Relaxed surfaces of ThNi7 (P-3m1)

Miller indices refer to the conventional cell with roughly a = 8.4 Å, c = 12.1 Å. A slab's termination, or an adsorbate's site, needn't be the most stable one. Unless it was free, the lattice is the bulk crystal's, which may come from another functional.

A (0001) slab (49 Ni and 7 Th atoms, net moment 20.2 μB), relaxed in r2SCAN with the first 19 atoms held:
56
Lattice="8.3569 0 0 -4.1785 7.2373 0 0 0 26.3871" pbc="T T F"
Ni 4.178 2.412 11.722
Ni 0 2.401 12.467
Ni -2.099 6.037 12.467
Ni 2.099 6.037 12.467
Ni 4.178 0.019 12.607
Ni 2.093 1.208 12.603
Ni 6.264 1.208 12.603
Ni 2.105 3.609 12.607
Ni 6.251 3.609 12.607
Ni 4.178 4.821 12.603
Th 0 4.825 14.523
Th 0 0 14.575
Ni 2.75 0 14.575
Ni 5.607 0 14.575
Ni -1.375 2.381 14.575
Ni 1.375 2.381 14.575
Th 4.178 2.412 14.626
Ni -2.804 4.856 14.575
Ni 2.804 4.856 14.575
Ni 0 4.825 8.133
Ni -2.067 3.631 8.544
Ni 2.067 3.631 8.544
Ni 0 7.212 8.544
Ni 2.08 1.201 8.582
Ni 6.277 1.201 8.582
Ni 4.178 4.836 8.582
Ni 0 2.446 8.842
Ni -2.06 6.014 8.842
Ni 2.06 6.014 8.842
Ni 4.178 2.412 9.31
Th 0 0 10.569
Ni 2.975 0.329 10.573
Ni 5.382 0.329 10.573
Ni 1.772 2.412 10.573
Ni 6.585 2.412 10.573
Ni 2.976 4.497 10.573
Ni 5.381 4.497 10.573
Th 0 4.825 10.72
Ni 0 2.417 16.546
Ni -2.082 3.623 16.524
Ni 2.082 3.623 16.524
Ni -2.085 6.029 16.546
Ni 2.085 6.029 16.546
Ni 0 7.229 16.524
Ni 2.086 1.204 16.714
Ni 6.271 1.204 16.714
Ni 4.178 4.829 16.714
Ni 0 4.825 17.789
Th 0 0 18.429
Th 4.178 2.412 18.432
Ni -1.218 2.725 18.524
Ni 1.218 2.725 18.524
Ni -2.427 4.82 18.524
Ni 2.427 4.82 18.524
Ni -1.209 6.93 18.524
Ni 1.209 6.93 18.524

A (0001) slab (49 Ni and 7 Th atoms, net moment 20 μB), relaxed in r2SCAN with the first 18 atoms held:
56
Lattice="8.3569 0 0 -4.1785 7.2373 0 0 0 26.5152" pbc="T T F"
Th 0 0 11.85
Ni 2.948 0.322 11.851
Ni 5.409 0.322 11.851
Ni 1.753 2.392 11.851
Ni 6.604 2.392 11.851
Ni 2.984 4.523 11.851
Ni 5.373 4.523 11.851
Th 0 4.825 11.928
Ni 4.178 2.412 13
Ni 0 2.401 13.745
Ni -2.099 6.037 13.745
Ni 2.099 6.037 13.745
Ni 4.178 0.019 13.885
Ni 2.093 1.208 13.881
Ni 6.264 1.208 13.881
Ni 2.105 3.609 13.885
Ni 6.251 3.609 13.885
Ni 4.178 4.821 13.881
Th 4.178 2.412 7.925
Ni -1.178 2.729 7.946
Ni 1.178 2.729 7.946
Ni -2.404 4.853 7.946
Ni 2.404 4.853 7.946
Ni -1.226 6.892 7.946
Ni 1.226 6.892 7.946
Th 0 0 8.023
Ni 0 4.825 8.761
Ni 2.088 1.206 9.69
Ni 6.269 1.206 9.69
Ni 4.178 4.826 9.69
Ni -2.072 3.629 9.884
Ni 2.072 3.629 9.884
Ni 0 7.217 9.884
Ni 0 2.402 10.049
Ni -2.099 6.036 10.049
Ni 2.099 6.036 10.049
Ni 4.178 2.412 10.629
Ni -1.353 2.406 15.844
Ni 1.353 2.406 15.844
Th 0 4.825 15.768
Ni -2.771 4.863 15.844
Ni 2.771 4.863 15.844
Ni -1.419 7.206 15.844
Ni 1.419 7.206 15.844
Th 0 0 15.886
Th 4.178 2.412 15.943
Ni 2.082 1.202 17.778
Ni 6.275 1.202 17.778
Ni 0 2.457 17.843
Ni -2.05 3.641 17.812
Ni 2.05 3.641 17.812
Ni 4.178 4.833 17.778
Ni -2.051 6.009 17.843
Ni 2.051 6.009 17.843
Ni 0 7.192 17.812
Ni 0 4.825 18.427
